Relaxed structures: I-4 Ni3P(101) on P-4m2 Ga2AsP(100) [zincblende (110)]

2 cells of Ni3P(101) on 4 of Ga2AsP(100), with [1-1-1] along [011]; the film is strained by +4.0% and −3.9% in the plane and +0.4% along its normal. The learned potential PET-MAD placed the film on the substrate, for up to three pairs of terminations. DFT then relaxed up to 6 Å on each side of the interface, with the rest of the substrate held and the rest of the film rigid, and the same atoms of each slab alone.

The interface (24 As, 48 Ga, 72 Ni and 48 P atoms), relaxed in r2SCAN+rVV10:
192
Lattice="3.9122 5.5611 0 -11.7367 5.5611 0 0 0 48" pbc="T T F"
As 0 0.17 7.082
As -7.824 5.731 7.082
As -3.912 5.731 7.082
As 0 5.731 7.082
Ga -5.869 4.547 7.817
Ga -1.957 4.547 7.817
Ga 1.956 4.547 7.817
Ga -5.869 10.108 7.817
Ga 0.007 1.435 9.204
Ga -7.818 6.996 9.204
Ga -3.906 6.996 9.204
Ga 0.007 6.996 9.204
P -5.863 2.784 9.351
P -1.951 2.784 9.351
P -9.775 8.345 9.351
P -5.863 8.345 9.351
As 0.004 0.038 11.243
As -7.821 5.599 11.243
As -3.908 5.599 11.243
As 0.004 5.599 11.243
Ga -5.864 4.15 11.301
Ga -1.952 4.15 11.301
Ga 1.96 4.15 11.301
Ga -5.864 9.711 11.301
Ga 0 1.439 13.229
P -5.868 2.781 13.229
P -1.956 2.781 13.229
P 1.956 2.781 13.229
Ga -7.825 7 13.229
Ga -3.912 7 13.229
Ga 0 7 13.229
P -5.868 8.342 13.229
As 0 0 15.185
Ga -5.868 4.122 15.185
Ga -1.956 4.122 15.185
Ga 1.956 4.122 15.185
As -7.825 5.561 15.185
As -3.912 5.561 15.185
As 0 5.561 15.185
Ga -5.868 9.683 15.185
Ga 0 1.439 17.141
P -5.868 2.781 17.141
P -1.956 2.781 17.141
P 1.956 2.781 17.141
Ga -7.825 7 17.141
Ga -3.912 7 17.141
Ga 0 7 17.141
P -5.868 8.342 17.141
As 0 0 19.097
Ga -5.868 4.122 19.097
Ga -1.956 4.122 19.097
Ga 1.956 4.122 19.097
As -7.825 5.561 19.097
As -3.912 5.561 19.097
As 0 5.561 19.097
Ga -5.868 9.683 19.097
Ga 0 1.439 21.053
P -5.868 2.781 21.053
P -1.956 2.781 21.053
P 1.956 2.781 21.053
Ga -7.825 7 21.053
Ga -3.912 7 21.053
Ga 0 7 21.053
P -5.868 8.342 21.053
As 0 0 23.009
Ga -5.868 4.122 23.009
Ga -1.956 4.122 23.009
Ga 1.956 4.122 23.009
As -7.825 5.561 23.009
As -3.912 5.561 23.009
As 0 5.561 23.009
Ga -5.868 9.683 23.009
P -5.914 8.214 24.822
P -1.929 2.814 24.932
Ga 0.05 7.026 24.921
Ga 0.019 1.48 24.961
P -5.825 2.81 25.012
Ga -7.913 6.968 24.96
Ga -3.872 7.008 25.015
P 1.956 2.839 25.079
Ga -6.075 9.506 26.723
Ga -1.962 4.24 26.814
As -7.978 5.316 26.772
As 0.025 0.047 26.915
As 0.079 5.597 26.876
Ga -5.796 4.214 26.972
As -3.871 5.715 27.113
Ga 2.034 4.133 27.188
P -6.247 7.741 28.283
Ga -3.863 1.914 28.419
P -1.67 2.954 28.766
Ga -8.441 6.279 28.882
Ga -0.042 1.124 29.13
P -5.674 3.285 29.172
Ga -3.427 6.05 29.606
P 2.453 3.542 29.658
P -5.479 8.718 29.998
P 0.168 5.634 30.126
Ni -7.52 7.949 30.176
Ni -1.689 4.557 30.265
Ni -1.327 7.179 30.543
Ni -9.92 7.097 30.59
Ni -3.438 8.326 30.643
Ni -7.078 10.353 30.621
Ni -2.724 2.138 30.651
Ni -8.502 4.933 30.752
Ni 2.3 5.482 30.788
Ni -4.481 4.179 30.883
Ni 0.621 3.648 31.036
Ni -5.32 6.678 31.048
P -6.494 4.87 31.604
P -0.66 1.945 31.661
Ni -2.977 5.959 32.101
Ni -8.724 8.896 32.125
Ni -0.332 5.777 32.328
Ni -7.718 6.602 32.317
Ni -6.156 8.706 32.309
Ni -1.908 3.639 32.436
P -9.779 5.526 32.428
P -3.933 2.593 32.453
Ni -0.139 0.238 32.848
Ni -6.018 3.056 32.762
P -4.241 7.613 32.782
P 1.532 4.695 32.874
Ni -2.269 1.349 33.346
Ni -8.091 4.284 33.328
Ni 0.379 2.846 33.409
Ni -5.434 5.72 33.367
P -1.826 5.259 33.914
P -7.601 8.087 33.901
Ni -3.765 4.174 34.007
Ni -9.543 6.999 34.033
Ni -0.691 7.274 34.438
Ni -6.52 10.099 34.437
Ni 2.717 4.065 34.544
Ni -3.176 6.859 34.511
Ni -5.477 7.915 34.723
Ni 0.351 5.099 34.752
Ni -7.251 6.111 34.939
Ni -1.43 3.305 34.952
Ni -6.22 3.775 35.127
Ni -0.354 1 35.152
P -2.518 1.474 35.554
P -8.387 4.255 35.554
Ni 1.148 2.74 35.98
Ni -4.721 5.521 35.98
Ni -2.12 5.378 36.184
Ni -7.988 8.159 36.184
Ni -3.716 3.179 36.27
Ni -9.584 5.959 36.27
P -1.799 7.644 36.382
P -7.668 10.425 36.382
P -0.286 4.191 36.684
Ni 1.945 5.23 36.672
P -6.155 6.972 36.684
Ni -3.924 8.011 36.672
Ni -1.418 2.317 37.25
Ni -7.287 5.098 37.25
Ni -0.123 6.421 37.294
Ni -5.991 9.201 37.294
P -3.585 4.767 37.79
P -9.454 7.548 37.79
Ni 0.359 0.908 37.923
Ni -5.509 3.688 37.923
Ni -2.495 6.75 38.32
Ni -8.363 9.53 38.32
Ni 0.893 3.57 38.361
Ni -4.976 6.35 38.361
Ni -1.461 4.548 38.546
Ni -7.329 7.329 38.546
Ni -3.243 2.81 38.846
Ni -9.111 5.591 38.846
Ni 1.82 5.964 39.001
Ni -4.049 8.745 39.001
P -0.395 6.551 39.511
P -6.263 9.331 39.511
Ni -0.719 2.293 39.722
Ni -6.588 5.074 39.722
Ni -4.051 4.837 40.019
Ni -9.919 7.618 40.019
Ni -5.63 2.702 40.114
Ni -11.499 5.483 40.114
P 2.231 4.311 40.373
P -3.638 7.092 40.373
Ni 0.12 4.601 40.472
Ni -5.748 7.382 40.472
P -2.099 3.671 40.674
P -7.967 6.451 40.674
Ni -1.96 5.83 40.795
Ni -7.829 8.61 40.795
Ni -2.848 1.644 40.939
Ni -8.716 4.425 40.939

The strained slab of I-4 Ni3P(101) alone (72 Ni and 24 P atoms), relaxed in r2SCAN+rVV10:
96
Lattice="3.9122 5.5611 0 -11.7367 5.5611 0 0 0 24" pbc="T T F"
P 0.173 5.909 6.548
P -5.693 8.691 6.548
Ni -1.747 4.952 6.877
Ni -7.613 7.733 6.877
Ni -2.695 2.285 7.12
Ni -8.563 5.068 7.12
Ni -1.244 7.462 7.294
Ni -7.111 10.244 7.293
Ni 2.202 5.623 7.492
Ni -3.665 8.407 7.492
Ni 0.428 3.876 7.566
Ni -5.437 6.658 7.566
Ni -4.25 4.314 7.767
Ni -10.118 7.095 7.766
P -0.595 1.953 7.883
P -6.462 4.736 7.884
Ni -2.876 6.117 8.625
Ni -8.743 8.898 8.625
Ni -1.836 3.704 8.892
Ni -0.279 5.879 8.88
Ni -7.703 6.486 8.892
Ni -6.146 8.661 8.88
P -3.832 2.602 8.984
P -9.7 5.385 8.984
Ni -0.068 0.283 9.322
Ni -5.937 3.065 9.323
P 1.514 4.681 9.342
P -4.351 7.466 9.342
Ni 0.37 2.795 9.819
Ni -5.497 5.578 9.819
Ni -2.179 1.379 9.882
Ni -8.047 4.162 9.881
P -1.771 5.291 10.42
P -7.638 8.073 10.42
Ni -3.69 4.195 10.545
Ni -9.557 6.977 10.545
Ni 2.745 4.118 11.031
Ni -3.124 6.898 11.031
Ni -0.634 7.294 10.976
Ni -6.502 10.076 10.976
Ni 0.394 5.088 11.255
Ni -5.474 7.87 11.255
Ni -1.377 3.317 11.444
Ni -7.245 6.098 11.444
Ni -0.311 1.007 11.655
Ni -6.179 3.788 11.656
P -2.489 1.478 12.068
P -8.357 4.259 12.068
Ni 1.177 2.744 12.494
Ni -4.691 5.525 12.494
Ni -2.091 5.382 12.697
Ni -7.959 8.163 12.697
Ni -3.687 3.183 12.784
Ni -9.555 5.964 12.784
P -1.77 7.648 12.895
P -7.638 10.429 12.895
P -0.257 4.195 13.197
Ni 1.974 5.234 13.186
P -6.125 6.976 13.197
Ni -3.894 8.015 13.186
Ni -1.389 2.322 13.763
Ni -7.257 5.102 13.763
Ni -0.094 6.425 13.807
Ni -5.962 9.206 13.807
P -3.556 4.771 14.304
P -9.424 7.552 14.304
Ni 0.388 0.912 14.437
Ni -5.48 3.693 14.437
Ni -2.466 6.754 14.833
Ni -8.334 9.535 14.833
Ni 0.922 3.574 14.875
Ni -4.947 6.354 14.875
Ni -1.431 4.552 15.059
Ni -7.3 7.333 15.059
Ni -3.213 2.814 15.359
Ni -9.082 5.595 15.359
Ni 1.849 5.968 15.514
Ni -4.019 8.749 15.514
P -0.365 6.555 16.024
P -6.234 9.335 16.024
Ni -0.69 2.297 16.235
Ni -6.558 5.078 16.235
Ni -4.021 4.841 16.532
Ni -9.89 7.622 16.532
Ni -5.601 2.707 16.628
Ni -11.47 5.487 16.628
P 2.26 4.315 16.886
P -3.608 7.096 16.886
Ni 0.149 4.605 16.985
Ni -5.719 7.386 16.985
P -2.07 3.675 17.187
P -7.938 6.456 17.187
Ni -1.931 5.834 17.309
Ni -7.799 8.614 17.309
Ni -2.818 1.649 17.452
Ni -8.687 4.429 17.452

The interface (24 As, 48 Ga, 72 Ni and 48 P atoms), relaxed in r2SCAN+rVV10:
192
Lattice="3.9122 5.5611 0 -11.7367 5.5611 0 0 0 48" pbc="T T F"
As 0 0.17 6.9
As -7.824 5.731 6.9
As -3.912 5.731 6.9
As 0 5.731 6.9
Ga -5.869 4.547 7.635
Ga -1.957 4.547 7.635
Ga 1.956 4.547 7.635
Ga -5.869 10.108 7.635
Ga 0.007 1.435 9.022
Ga -7.818 6.996 9.022
Ga -3.906 6.996 9.022
Ga 0.007 6.996 9.022
P -5.863 2.784 9.169
P -1.951 2.784 9.169
P -9.775 8.345 9.169
P -5.863 8.345 9.169
As 0.004 0.038 11.061
Ga -5.864 4.15 11.119
Ga -1.952 4.15 11.119
Ga 1.96 4.15 11.119
As -7.821 5.599 11.061
As -3.908 5.599 11.061
As 0.004 5.599 11.061
Ga -5.864 9.711 11.119
Ga 0 1.439 13.047
P -5.868 2.781 13.047
P -1.956 2.781 13.047
P 1.956 2.781 13.047
Ga -7.825 7 13.047
Ga -3.912 7 13.047
Ga 0 7 13.047
P -5.868 8.342 13.047
As 0 0 15.003
Ga -5.868 4.122 15.003
Ga -1.956 4.122 15.003
Ga 1.956 4.122 15.003
As -7.825 5.561 15.003
As -3.912 5.561 15.003
As 0 5.561 15.003
Ga -5.868 9.683 15.003
Ga 0 1.439 16.959
P -5.868 2.781 16.959
P -1.956 2.781 16.959
P 1.956 2.781 16.959
Ga -7.825 7 16.959
Ga -3.912 7 16.959
Ga 0 7 16.959
P -5.868 8.342 16.959
As 0 0 18.915
Ga -5.868 4.122 18.915
Ga -1.956 4.122 18.915
Ga 1.956 4.122 18.915
As -7.825 5.561 18.915
As -3.912 5.561 18.915
As 0 5.561 18.915
Ga -5.868 9.683 18.915
Ga 0 1.439 20.871
P -5.868 2.781 20.871
P -1.956 2.781 20.871
P 1.956 2.781 20.871
Ga -7.825 7 20.871
Ga -3.912 7 20.871
Ga 0 7 20.871
P -5.868 8.342 20.871
As 0 0 22.827
Ga -5.868 4.122 22.827
Ga -1.956 4.122 22.827
Ga 1.956 4.122 22.827
As -7.825 5.561 22.827
As -3.912 5.561 22.827
As 0 5.561 22.827
Ga -5.868 9.683 22.827
P -9.799 8.262 24.709
P -5.853 8.273 24.675
Ga -0.066 1.467 24.767
P -1.949 2.889 24.828
Ga -7.815 6.986 24.752
Ga -3.873 6.976 24.816
Ga 0.065 7.019 24.818
P -5.82 2.773 24.865
Ga -5.938 9.761 26.432
As -7.776 5.411 26.583
As 3.786 5.493 26.631
Ga 1.92 3.951 26.669
Ga -1.894 4.352 26.731
Ga -5.8 4.025 26.949
As -3.95 5.682 26.892
As 0.186 5.659 26.853
P -6.284 8.655 28.429
Ga -7.803 6.77 28.498
P -9.922 7.931 28.455
Ga -4.181 7.398 28.668
Ga 0.117 0.642 28.953
P -1.761 3.605 28.961
P -6.244 3.187 29.249
Ga 1.07 6.132 29.205
Ni -0.354 4.63 30.248
Ni -1.125 7.138 30.208
Ni -6.147 7.431 30.197
Ni -6.906 9.861 30.201
P -3.237 2.751 30.406
Ni -2.82 5.075 30.35
Ni -8.697 7.925 30.402
Ni -1.111 2.052 30.474
Ni -6.89 4.929 30.506
P -8.983 5.378 30.529
P 1.096 3.175 30.761
P -4.757 5.948 30.807
Ni 2.389 5.01 30.978
Ni -3.442 7.76 31.101
Ni -4.877 3.837 31.314
Ni -10.709 6.563 31.321
P -1.353 5.592 31.934
Ni 0.661 6.534 31.907
P -7.186 8.377 31.92
Ni -5.165 9.305 31.999
Ni -2.477 3.467 32.381
Ni -8.325 6.323 32.409
Ni -5.832 6.72 32.531
Ni 0.02 3.937 32.576
Ni -3.49 5.696 32.742
Ni -9.397 8.513 32.727
Ni -7.643 10.301 32.84
Ni -1.751 7.511 32.899
Ni -0.87 1.474 32.967
Ni -6.728 4.257 33.032
P -4.545 3.763 33.507
P -10.418 6.554 33.503
Ni 1.599 5.278 33.927
Ni -4.264 8.045 33.956
Ni -3.308 2.032 34.184
Ni -9.168 4.84 34.202
Ni -0.988 5.483 34.198
Ni -6.848 8.269 34.173
P -1.307 3.148 34.3
P -7.166 5.947 34.321
Ni 0.777 2.752 34.672
Ni -5.08 5.543 34.665
P -2.839 6.617 34.682
P -8.714 9.41 34.662
Ni -2.979 4.364 35.141
Ni -8.846 7.169 35.15
Ni -5.613 2.908 35.233
Ni -11.482 5.679 35.209
P 0.506 6.056 35.75
P -5.363 8.837 35.75
Ni -1.476 1.592 35.873
Ni -7.344 4.372 35.873
Ni -0.649 4.064 36.325
Ni -6.517 6.844 36.325
Ni 1.863 4.462 36.365
Ni -4.005 7.242 36.365
Ni -1.659 6.265 36.601
Ni -7.527 9.046 36.601
Ni -3.763 2.466 36.768
Ni -9.631 5.246 36.768
Ni 0.981 1.982 36.973
Ni -4.888 4.763 36.973
P -2.712 4.329 37.361
P -8.581 7.109 37.361
Ni -0.491 0.238 37.864
Ni -6.359 3.019 37.864
Ni 0.923 5.976 38.034
Ni -4.946 8.756 38.034
Ni -1.508 2.541 38.129
Ni -7.376 5.322 38.129
P 0.44 3.671 38.246
P -5.428 6.452 38.246
Ni -3.344 6.13 38.487
P -0.93 7.228 38.525
Ni -9.213 8.91 38.487
P -6.798 10.009 38.525
Ni -1.195 5.012 38.892
Ni -7.063 7.793 38.892
Ni -3.707 3.455 39.104
Ni -9.575 6.236 39.104
Ni 0.382 2.051 39.72
Ni -5.487 4.832 39.72
P -1.545 0.952 39.86
P -7.413 3.732 39.86
Ni 1.01 4.476 40.221
Ni -4.858 7.257 40.221
Ni -2.242 7.534 40.214
Ni -8.11 10.315 40.214
Ni 0.24 6.834 40.343
Ni -5.628 9.615 40.343
Ni -1.717 3.159 40.515
Ni -7.586 5.94 40.515
Ni -3.119 5.245 40.685
Ni -8.987 8.025 40.685
P -1.021 5.186 41.149
P -6.889 7.967 41.149

The strained slab of I-4 Ni3P(101) alone (72 Ni and 24 P atoms), relaxed in r2SCAN+rVV10:
96
Lattice="3.9122 5.5611 0 -11.7367 5.5611 0 0 0 24" pbc="T T F"
Ni -0.141 4.9 6.532
Ni -6.007 7.682 6.532
P -3.209 2.715 6.724
Ni -2.773 4.953 6.701
P -9.077 5.499 6.724
Ni -8.639 7.735 6.702
Ni -1.227 7.232 6.761
Ni -7.093 10.015 6.762
P 1.164 3.255 6.928
P -4.709 6.032 6.925
Ni -1.065 2.416 7.06
Ni -6.932 5.199 7.06
Ni -4.863 3.949 7.63
Ni 2.345 4.994 7.567
Ni -10.73 6.733 7.63
Ni -3.525 7.767 7.567
P -1.3 5.585 8.174
Ni 0.724 6.641 8.225
P -7.165 8.367 8.174
Ni -5.139 9.423 8.222
Ni -2.462 3.549 8.761
Ni 0.063 3.911 8.795
Ni -8.33 6.332 8.762
Ni -5.804 6.691 8.795
Ni -3.482 5.734 9.067
Ni -9.35 8.518 9.065
Ni -1.703 7.53 9.197
Ni -7.57 10.311 9.197
Ni -0.842 1.456 9.332
Ni -6.71 4.236 9.332
P -4.52 3.796 9.796
P -10.387 6.578 9.796
Ni 1.607 5.271 10.222
Ni -4.261 8.051 10.221
Ni -0.965 5.458 10.445
Ni -6.834 8.239 10.445
Ni -3.299 2.048 10.503
Ni -9.167 4.829 10.502
P -1.297 3.16 10.619
P -7.166 5.94 10.618
Ni 0.785 2.78 10.962
Ni -5.084 5.56 10.963
P -2.807 6.647 10.97
P -8.675 9.428 10.97
Ni -5.593 2.923 11.521
Ni -2.971 4.402 11.451
Ni -11.461 5.704 11.521
Ni -8.839 7.183 11.451
P 0.511 6.055 12.042
P -5.357 8.835 12.042
Ni -1.47 1.591 12.165
Ni -7.338 4.371 12.165
Ni -0.644 4.062 12.617
Ni -6.512 6.843 12.617
Ni 1.868 4.461 12.657
Ni -4 7.241 12.657
Ni -1.653 6.264 12.892
Ni -7.522 9.045 12.892
Ni -3.757 2.464 13.06
Ni -9.626 5.245 13.06
Ni 0.986 1.981 13.265
Ni -4.882 4.762 13.265
P -2.707 4.327 13.653
P -8.575 7.108 13.653
Ni -0.485 0.237 14.156
Ni -6.354 3.018 14.156
Ni 0.928 5.974 14.326
Ni -4.94 8.755 14.326
Ni -1.502 2.54 14.421
Ni -7.371 5.32 14.421
P 0.446 3.67 14.538
P -5.423 6.451 14.538
Ni -3.339 6.128 14.779
P -0.924 7.227 14.817
Ni -9.207 8.909 14.779
P -6.793 10.008 14.817
Ni -1.19 5.011 15.184
Ni -7.058 7.791 15.184
Ni -3.701 3.454 15.396
Ni -9.57 6.234 15.396
Ni 0.387 2.05 16.012
Ni -5.481 4.83 16.012
P -1.54 0.95 16.152
P -7.408 3.731 16.152
Ni 1.016 4.475 16.513
Ni -4.853 7.256 16.513
Ni -2.236 7.533 16.506
Ni -8.105 10.313 16.506
Ni 0.245 6.833 16.635
Ni -5.623 9.613 16.635
Ni -1.712 3.158 16.807
Ni -7.581 5.938 16.807
Ni -3.114 5.243 16.977
Ni -8.982 8.024 16.977
P -1.015 5.185 17.441
P -6.884 7.965 17.441

The interface (24 As, 48 Ga, 72 Ni and 48 P atoms), relaxed in r2SCAN+rVV10:
192
Lattice="3.9122 5.5611 0 -11.7367 5.5611 0 0 0 48" pbc="T T F"
P -5.868 2.947 7.097
P -1.956 2.947 7.097
P 1.956 2.947 7.097
P -5.868 8.508 7.097
Ga -0.001 1.808 7.638
Ga -7.826 7.369 7.638
Ga -3.914 7.369 7.638
Ga -0.001 7.369 7.638
Ga -5.863 4.116 9.165
Ga -1.951 4.116 9.165
Ga 1.962 4.116 9.165
As -7.82 5.553 9.209
As -3.907 5.553 9.209
As 0.005 5.553 9.209
Ga -5.863 9.678 9.165
As -7.82 11.114 9.209
Ga 0.002 1.444 11.179
P -5.867 2.796 11.166
P -1.955 2.796 11.166
P 1.958 2.796 11.166
Ga -7.823 7.005 11.179
Ga -3.91 7.005 11.179
Ga 0.002 7.005 11.179
P -5.867 8.357 11.166
As 0 0 13.127
Ga -5.868 4.122 13.127
Ga -1.956 4.122 13.127
Ga 1.956 4.122 13.127
As -7.825 5.561 13.127
As -3.912 5.561 13.127
As 0 5.561 13.127
Ga -5.868 9.683 13.127
Ga 0 1.439 15.083
P -5.868 2.781 15.083
P -1.956 2.781 15.083
P 1.956 2.781 15.083
Ga -7.825 7 15.083
Ga -3.912 7 15.083
Ga 0 7 15.083
P -5.868 8.342 15.083
As 0 0 17.039
Ga -5.868 4.122 17.039
Ga -1.956 4.122 17.039
Ga 1.956 4.122 17.039
As -7.825 5.561 17.039
As -3.912 5.561 17.039
As 0 5.561 17.039
Ga -5.868 9.683 17.039
Ga 0 1.439 18.995
P -5.868 2.781 18.995
P -1.956 2.781 18.995
P 1.956 2.781 18.995
Ga -7.825 7 18.995
Ga -3.912 7 18.995
Ga 0 7 18.995
P -5.868 8.342 18.995
As 0 0 20.951
Ga -5.868 4.122 20.951
Ga -1.956 4.122 20.951
Ga 1.956 4.122 20.951
As -7.825 5.561 20.951
As -3.912 5.561 20.951
As 0 5.561 20.951
Ga -5.868 9.683 20.951
Ga 0 1.439 22.907
P -5.868 2.781 22.907
P -1.956 2.781 22.907
P 1.956 2.781 22.907
Ga -7.825 7 22.907
Ga -3.912 7 22.907
Ga 0 7 22.907
P -5.868 8.342 22.907
As -7.864 10.994 24.73
Ga -5.827 4.163 24.804
Ga 1.865 4.086 24.855
Ga -1.949 4.158 24.853
As -7.793 5.606 24.924
As -3.888 5.605 24.851
Ga -5.826 9.688 24.924
As -0.008 5.614 24.972
Ga -0.197 1.269 26.652
P 1.775 2.581 26.703
P -5.807 2.852 26.75
Ga -3.909 7.139 26.741
P -1.936 2.815 26.789
Ga -7.774 7.146 26.849
Ga 0.049 7.047 27.012
P -5.813 8.498 27.015
As -8.127 10.464 28.152
Ga -5.807 4.588 28.333
As -3.556 5.684 28.655
Ga 1.336 3.489 28.79
Ga -1.903 3.755 29.005
As -7.623 6.123 29.076
As 0.539 6.346 29.514
Ga -5.368 8.824 29.538
P -11.338 5.939 30.013
P -5.65 2.862 30.097
Ni 2.312 5.052 30.192
Ni -3.619 7.364 30.236
Ni -7.202 4.354 30.465
Ni -1.185 1.95 30.578
Ni -0.174 4.268 30.578
Ni 1.332 2.185 30.697
Ni -4.674 4.935 30.655
Ni -9.313 5.539 30.697
Ni -3.514 2.767 30.824
Ni -6.354 6.975 30.897
Ni -1.306 6.461 31.042
Ni -7.239 9.433 31.029
P -2.545 4.728 31.612
P -8.402 7.629 31.593
Ni 1.091 6.08 32.12
Ni -4.863 8.746 32.086
Ni -0.237 0.357 32.299
Ni -6.124 3.061 32.295
Ni 2.117 3.793 32.33
P 0.075 2.729 32.414
Ni -3.771 6.442 32.409
P -5.802 5.414 32.461
Ni -7.897 5.817 32.738
Ni -2.004 3.028 32.825
P -10.066 4.805 32.773
P -0.36 7.482 32.851
Ni -4.133 4.14 33.329
Ni -9.978 7.037 33.309
Ni -1.509 5.621 33.386
Ni -7.329 8.482 33.352
P 2.234 5.307 33.891
P -3.687 8.058 33.89
Ni 0.296 4.217 34.022
Ni -5.624 6.979 34.005
Ni -0.581 1.754 34.425
Ni -6.48 4.508 34.422
Ni 0.831 6.861 34.525
Ni -5.053 9.646 34.494
Ni -1.529 7.89 34.728
Ni -7.366 10.692 34.706
Ni -3.308 6.096 34.933
Ni -9.141 8.892 34.924
Ni -2.239 3.786 35.135
Ni -8.104 6.558 35.108
P -4.403 4.26 35.538
P -10.272 7.041 35.538
Ni -0.737 5.526 35.964
Ni -6.606 8.307 35.964
Ni 1.863 5.384 36.167
Ni -4.005 8.165 36.167
Ni 0.267 3.185 36.254
Ni -5.601 5.965 36.254
P -1.728 2.089 36.366
P -7.597 4.869 36.366
Ni -3.853 2.455 36.656
Ni -9.721 5.236 36.656
P -2.171 6.977 36.668
P -8.04 9.758 36.668
Ni -3.303 5.104 37.234
Ni -9.172 7.885 37.234
Ni -0.052 0.866 37.278
Ni -5.92 3.646 37.278
P 0.398 4.773 37.774
P -5.47 7.553 37.774
Ni -1.526 3.694 37.907
Ni -7.394 6.475 37.907
Ni -2.424 1.194 38.304
Ni -8.292 3.975 38.304
Ni -0.992 6.356 38.345
Ni -6.861 9.137 38.345
Ni 2.522 4.554 38.53
Ni -3.346 7.334 38.53
Ni 0.741 2.816 38.829
Ni -5.128 5.597 38.829
Ni -3.978 3.189 38.985
Ni -9.846 5.97 38.985
P -0.324 0.995 39.495
P -6.192 3.776 39.495
Ni -2.604 5.079 39.706
Ni -8.473 7.86 39.706
Ni -0.067 4.843 40.002
Ni -5.936 7.624 40.002
Ni -1.647 2.708 40.098
Ni -7.516 5.489 40.098
P 0.346 7.097 40.356
P -5.523 9.878 40.356
Ni -1.765 7.387 40.456
Ni -7.634 10.168 40.456
P 1.884 3.677 40.658
P -3.984 6.457 40.658
Ni 2.023 5.836 40.779
Ni -3.845 8.616 40.779
Ni 1.136 1.65 40.923
Ni -4.733 4.431 40.923
